Relaxed surfaces of N13V12 (P-6m2)

Miller indices refer to the conventional cell with roughly a = 2.8 Å, c = 32.6 Å. A slab's termination, or an adsorbate's site, needn't be the most stable one. Unless it was free, the lattice is the bulk crystal's, which may come from another functional.

A (10-14) slab (65 N and 60 V atoms, net moment 19.4 μB), relaxed in r2SCAN with the first 45 atoms held:
125
Lattice="2.7388 0 0 0 34.0384 0 0 0 25.7652" pbc="T T F"
N 0 8.439 10.839
N 1.369 0.224 10.925
V 1.369 28.932 11.024
N 0 31.609 10.978
V 0 20.692 11.102
V 1.369 12.45 11.18
V 0 4.208 11.258
N 0 27.424 11.41
N 1.369 19.208 11.495
N 0 10.966 11.573
N 1.369 2.728 11.652
V 0 23.219 11.836
V 1.369 14.977 11.914
V 0 6.735 11.991
V 1.369 32.534 12.069
N 1.369 21.735 12.228
N 0 13.493 12.306
N 1.369 5.252 12.384
V 1.369 17.504 12.647
V 0 25.753 12.571
V 0 9.262 12.725
V 1.369 1.013 12.8
N 1.369 29.637 12.875
N 0 16.02 13.04
N 1.369 24.258 12.961
N 1.369 7.778 13.117
N 0 33.601 13.203
V 0 28.271 13.302
N 1.369 30.947 13.256
V 1.369 20.031 13.38
V 1.369 3.547 13.536
V 0 11.789 13.458
N 1.369 26.762 13.688
N 0 18.547 13.773
N 0 2.067 13.929
N 1.369 10.305 13.851
V 1.369 22.558 14.114
V 0 14.316 14.191
V 1.369 6.074 14.269
V 0 31.872 14.347
N 0 21.074 14.506
N 1.369 12.832 14.584
N 0 4.59 14.662
V 1.369 25.092 14.849
V 0 16.843 14.925
V 1.369 33.636 7.291
V 0 24.328 7.412
V 1.369 16.061 7.489
V 0 7.798 7.557
N 1.369 23.02 7.744
N 0 0.806 7.794
N 0 14.755 7.82
N 1.369 6.493 7.903
V 0 27.048 8.122
V 1.369 18.76 8.178
V 0 10.504 8.255
N 1.369 25.566 8.326
N 1.369 30.936 8.321
V 1.369 2.105 8.394
N 0 17.292 8.41
N 1.369 9.033 8.482
N 1.369 32.256 8.569
V 0 29.686 8.732
V 0 13.14 8.938
V 1.369 21.393 8.859
V 1.369 4.853 9.012
N 0 19.925 9.11
N 1.369 28.145 9.063
N 1.369 11.674 9.187
N 0 3.363 9.27
V 1.369 23.88 9.587
V 1.369 7.365 9.737
V 0 15.626 9.665
V 0 33.253 9.67
N 0 22.394 9.99
N 0 5.88 10.134
N 1.369 14.146 10.069
V 1.369 26.418 10.302
V 1.369 9.91 10.448
V 0 18.159 10.373
V 0 1.675 10.599
N 0 30.306 10.572
N 0 24.932 10.69
N 1.369 16.689 10.77
V 1.369 8.596 14.988
V 0 0.331 15.08
N 0 23.604 15.221
N 0 29.04 15.217
N 1.369 15.358 15.304
N 0 7.115 15.378
V 1.369 27.645 15.502
N 1.369 32.943 15.497
V 0 19.384 15.624
N 0 30.349 15.604
V 1.369 11.149 15.703
V 0 2.902 15.781
N 1.369 17.879 16.001
N 0 26.135 15.979
N 0 9.639 16.071
N 1.369 1.393 16.157
V 0 21.876 16.432
V 1.369 13.659 16.522
V 0 5.416 16.599
N 1.369 20.355 16.784
N 1.369 3.877 16.938
N 0 12.123 16.865
V 1.369 31.108 16.962
V 0 24.354 17.136
V 1.369 16.161 17.214
V 0 7.922 17.286
N 1.369 22.962 17.343
N 0 14.756 17.435
V 1.369 33.699 17.382
N 1.369 6.515 17.508
N 0 32.31 17.664
V 1.369 18.651 17.795
V 0 26.781 17.818
N 1.369 28.293 17.785
N 1.369 29.519 17.797
V 1.369 2.158 17.946
V 0 10.412 17.866
N 1.369 25.523 18.134
N 1.369 9.167 18.23
N 0 17.408 18.16
N 0 0.925 18.318

A (10-11) slab (65 N and 60 V atoms, net moment 18.4 μB), relaxed in r2SCAN with the first 51 atoms held:
125
Lattice="2.7388 0 0 1.3694 32.7754 0 0 0 27.6834" pbc="T T F"
V 2.739 14.647 11.472
N 1.369 5.408 11.595
V 2.739 17.271 11.663
N 1.369 8.029 11.785
V 2.739 19.895 11.853
N 1.369 31.637 11.913
N 2.739 0.223 12.011
N 1.369 10.653 11.975
V 2.739 22.519 12.044
N 1.369 13.277 12.166
V 2.739 25.143 12.234
N 1.369 15.901 12.356
V 2.739 27.775 12.425
N 1.369 18.526 12.547
V 2.739 30.39 12.615
N 1.369 21.15 12.737
V 1.369 1.355 12.886
N 1.369 23.774 12.927
V 1.369 3.97 13.076
N 1.369 26.395 13.118
V 1.369 6.602 13.267
N 1.369 28.995 13.306
V 1.369 9.226 13.457
V 1.369 11.851 13.648
N 2.739 2.636 13.772
V 1.369 14.475 13.838
N 2.739 5.236 13.961
V 1.369 17.099 14.029
N 2.739 7.857 14.151
V 1.369 19.723 14.219
N 2.739 10.481 14.341
N 2.739 31.465 14.278
N 1.369 0.051 14.377
V 1.369 22.348 14.409
N 2.739 13.106 14.532
V 1.369 24.972 14.6
N 2.739 15.73 14.722
V 1.369 27.604 14.791
N 2.739 18.354 14.912
V 1.369 30.219 14.981
N 2.739 20.978 15.103
V 2.739 1.184 15.252
N 2.739 23.602 15.293
V 2.739 3.798 15.442
N 2.739 26.223 15.483
V 2.739 6.43 15.633
N 2.739 28.824 15.672
V 2.739 9.055 15.823
V 2.739 11.679 16.013
N 1.369 2.464 16.138
V 2.739 14.303 16.204
N 2.739 1.058 6.932
V 1.369 1.51 7.906
V 1.369 4.227 8.437
V 1.369 6.903 8.639
V 1.369 9.542 8.832
N 2.739 2.917 8.953
V 1.369 12.177 9.023
N 2.739 5.534 9.158
V 1.369 14.808 9.205
N 2.739 8.181 9.36
V 1.369 17.434 9.394
N 1.369 0.412 9.51
N 2.739 10.816 9.559
V 1.369 20.067 9.586
N 2.739 31.853 9.577
N 2.739 13.447 9.745
V 1.369 22.699 9.777
N 2.739 16.076 9.93
V 1.369 25.343 9.968
N 2.739 18.705 10.122
V 1.369 28.025 10.166
V 1.369 30.704 10.192
N 2.739 21.336 10.312
V 2.739 1.537 10.493
N 2.739 23.971 10.497
V 2.739 4.121 10.711
N 2.739 26.627 10.685
N 2.739 29.26 10.834
V 2.739 6.761 10.908
V 2.739 9.39 11.103
V 2.739 12.019 11.294
N 1.369 2.803 11.395
N 1.369 5.06 16.309
V 2.739 16.92 16.392
N 1.369 7.682 16.5
V 2.739 19.538 16.581
N 1.369 10.307 16.69
N 1.369 31.331 16.679
V 2.739 22.156 16.769
N 1.369 12.932 16.88
N 1.369 32.672 16.852
V 2.739 24.778 16.961
N 1.369 15.553 17.071
V 2.739 27.408 17.168
N 1.369 18.172 17.258
N 1.369 20.791 17.447
V 2.739 30.096 17.428
V 1.369 1.173 17.609
N 1.369 23.41 17.635
N 1.369 26.029 17.834
V 1.369 3.697 17.866
V 1.369 6.299 18.036
N 1.369 28.626 18.077
V 1.369 8.904 18.226
N 2.739 2.223 18.368
V 1.369 11.512 18.419
N 2.739 4.886 18.538
V 1.369 14.122 18.609
N 2.739 7.518 18.72
V 1.369 16.73 18.798
N 2.739 10.144 18.91
V 1.369 19.336 18.985
N 2.739 12.765 19.1
V 1.369 21.933 19.168
N 2.739 30.779 19.151
N 2.739 15.383 19.29
V 1.369 24.523 19.358
N 2.739 17.998 19.479
V 1.369 27.097 19.596
N 2.739 20.61 19.667
V 1.369 29.605 19.756
N 2.739 23.218 19.856
N 2.739 25.812 20.068
N 2.739 28.394 20.351

A (10-12) slab (65 N and 60 V atoms, net moment 17.9 μB), relaxed in r2SCAN with the first 53 atoms held:
125
Lattice="2.7388 0 0 0 33.0319 0 0 0 27.9396" pbc="T T F"
V 1.369 19.74 11.517
V 0 3.769 11.596
N 0 15.721 11.732
V 1.369 22.344 11.895
V 0 6.38 11.975
N 0 18.325 12.11
N 1.369 2.388 12.194
V 1.369 24.948 12.272
V 0 8.984 12.352
N 0 31.448 12.417
N 0 20.929 12.488
N 1.369 4.969 12.569
N 0 32.799 12.613
V 0 11.588 12.73
V 1.369 27.56 12.651
N 1.369 7.569 12.946
N 0 23.533 12.866
V 1.369 30.154 13.028
V 0 14.192 13.108
N 0 26.133 13.243
N 1.369 10.173 13.324
V 0 16.796 13.486
V 1.369 0.834 13.566
N 0 28.713 13.618
N 1.369 12.777 13.702
V 1.369 3.428 13.943
V 0 19.4 13.864
N 1.369 15.38 14.08
V 0 22.004 14.242
V 1.369 6.04 14.322
N 0 2.048 14.541
N 1.369 17.984 14.457
V 0 24.608 14.62
V 1.369 8.644 14.7
N 1.369 20.588 14.835
N 1.369 31.108 14.764
N 0 4.628 14.916
V 0 27.219 14.999
N 1.369 32.458 14.96
V 1.369 11.248 15.078
N 1.369 23.192 15.213
N 0 7.228 15.293
V 0 29.814 15.375
V 1.369 13.852 15.456
N 1.369 25.792 15.591
N 0 9.832 15.671
V 1.369 16.455 15.833
V 0 0.493 15.914
N 0 12.436 16.049
N 1.369 28.373 15.965
V 1.369 19.059 16.211
V 0 3.088 16.29
N 0 15.04 16.427
V 0 6.773 7.443
V 0 9.531 7.746
N 1.369 5.555 7.969
V 0 12.187 8.131
N 1.369 8.13 8.181
N 1.369 10.786 8.543
V 0 14.823 8.518
N 1.369 13.421 8.942
V 0 17.443 8.895
V 1.369 4.091 9.332
N 1.369 16.046 9.328
V 0 20.061 9.268
V 0 22.679 9.645
V 1.369 6.68 9.661
N 1.369 18.664 9.705
N 0 2.849 9.792
V 1.369 9.285 10.007
V 0 25.3 10.026
N 1.369 21.28 10.081
N 1.369 31.868 10.119
N 1.369 0.1 10.255
N 0 5.309 10.28
V 1.369 11.899 10.385
V 0 27.955 10.409
N 1.369 23.896 10.455
N 0 7.899 10.604
V 0 30.613 10.651
V 1.369 14.515 10.77
N 1.369 26.528 10.834
V 0 1.243 11.002
N 0 10.495 10.967
V 1.369 17.129 11.149
N 1.369 29.144 11.164
N 0 13.103 11.349
V 1.369 21.655 16.586
V 0 5.727 16.736
N 0 17.645 16.788
N 1.369 1.678 16.904
V 1.369 24.253 16.963
V 0 8.322 17.086
N 0 30.787 17.144
N 0 20.246 17.166
N 1.369 4.209 17.27
V 1.369 26.86 17.349
N 0 32.132 17.295
N 1.369 6.867 17.485
V 0 10.914 17.471
N 0 22.846 17.542
V 1.369 29.472 17.708
V 0 13.507 17.849
N 1.369 9.493 17.863
N 0 25.446 17.92
N 1.369 12.107 18.244
V 0 16.099 18.223
V 1.369 0.164 18.306
N 0 28.035 18.322
V 1.369 2.706 18.542
N 1.369 14.714 18.621
V 0 18.691 18.594
N 1.369 17.318 18.992
V 0 21.276 18.965
N 0 1.425 19.273
V 0 23.855 19.337
N 1.369 19.918 19.368
N 1.369 22.519 19.746
V 0 26.423 19.738
N 1.369 30.374 19.846
V 0 28.94 20.036
N 1.369 31.686 20.035
N 1.369 25.119 20.131
V 0 32.985 20.429
N 1.369 27.735 20.554

A (10-13) slab (65 N and 60 V atoms, net moment 14.2 μB), relaxed in r2SCAN with the first 66 atoms held:
125
Lattice="2.7388 0 0 1.3694 33.455 0 0 0 29.1049" pbc="T T F"
N 1.369 32.776 11.528
N 1.369 26.083 11.689
N 1.369 4.513 11.849
N 2.739 15.298 11.769
V 1.369 19.323 11.836
V 2.739 30.109 11.757
V 2.739 8.534 11.915
N 1.369 28.631 12.244
N 2.739 17.869 12.329
N 1.369 7.081 12.408
V 1.369 21.894 12.396
V 2.739 11.105 12.475
V 1.369 0.319 12.554
N 2.739 20.44 12.889
N 1.369 9.652 12.968
V 2.739 13.676 13.035
V 1.369 24.465 12.955
V 1.369 2.88 13.112
N 2.739 23.011 13.448
N 1.369 12.223 13.527
V 1.369 27.043 13.517
N 2.739 1.461 13.612
V 2.739 16.247 13.594
N 2.739 30.938 13.555
V 1.369 5.459 13.673
N 2.739 32.272 13.846
N 2.739 25.578 14.007
N 1.369 14.794 14.087
V 1.369 29.605 14.074
N 2.739 4.009 14.167
V 1.369 8.03 14.233
V 2.739 18.818 14.154
N 1.369 17.364 14.647
N 2.739 28.126 14.562
N 2.739 6.576 14.726
V 2.739 21.389 14.713
V 1.369 10.601 14.793
V 1.369 33.269 14.872
N 1.369 19.936 15.206
N 2.739 9.147 15.285
V 2.739 23.96 15.273
V 2.739 2.376 15.43
V 1.369 13.172 15.352
N 2.739 11.718 15.845
N 1.369 22.506 15.766
V 2.739 26.539 15.834
N 1.369 0.957 15.93
V 1.369 15.743 15.912
N 1.369 30.434 15.873
V 2.739 4.954 15.991
N 1.369 31.768 16.163
N 1.369 25.074 16.325
N 2.739 14.289 16.405
V 2.739 29.1 16.392
N 1.369 3.504 16.484
V 1.369 18.314 16.471
V 2.739 7.525 16.551
N 1.369 27.622 16.879
N 1.369 6.072 17.043
N 2.739 16.86 16.964
V 1.369 20.885 17.031
V 2.739 10.096 17.11
V 2.739 32.765 17.19
N 2.739 19.431 17.524
N 1.369 8.643 17.603
V 1.369 23.456 17.591
V 2.739 9.187 7.431
N 1.369 7.933 7.884
V 2.739 11.941 7.917
N 1.369 10.505 8.251
V 2.739 14.578 8.489
N 1.369 13.148 8.796
V 2.739 17.187 9.055
V 1.369 6.347 9.154
N 1.369 15.759 9.38
N 2.739 5.056 9.55
V 1.369 8.953 9.633
V 2.739 19.784 9.613
N 1.369 18.357 9.947
N 2.739 7.543 10.158
V 1.369 11.55 10.155
V 2.739 22.369 10.17
N 1.369 20.946 10.508
N 2.739 10.127 10.651
V 1.369 14.145 10.718
V 2.739 24.95 10.745
V 2.739 3.363 10.852
N 1.369 23.523 11.068
N 1.369 2.118 11.247
N 2.739 12.703 11.197
V 1.369 16.735 11.283
V 2.739 27.531 11.325
N 1.369 31.527 11.338
V 2.739 5.947 11.376
V 1.369 1.897 17.748
V 2.739 12.654 17.707
N 1.369 11.232 17.97
N 2.739 22.007 18.068
V 1.369 4.435 18.193
V 1.369 26.027 18.156
N 2.739 29.963 18.236
N 2.739 0.46 18.264
V 2.739 15.216 18.274
N 2.739 31.297 18.479
N 1.369 13.804 18.572
N 2.739 24.576 18.628
V 1.369 28.611 18.7
N 2.739 3.038 18.801
V 2.739 17.779 18.831
N 1.369 16.379 19.131
N 2.739 27.133 19.212
V 2.739 20.337 19.38
V 1.369 32.301 19.561
N 1.369 18.952 19.69
V 2.739 22.888 19.929
V 2.739 1.378 19.964
N 1.369 21.526 20.244
V 2.739 25.425 20.509
N 1.369 0.064 20.611
N 1.369 24.096 20.811
N 1.369 29.365 20.892
V 2.739 27.918 20.984
N 1.369 30.662 21.172
N 1.369 26.68 21.414
V 2.739 31.935 21.634
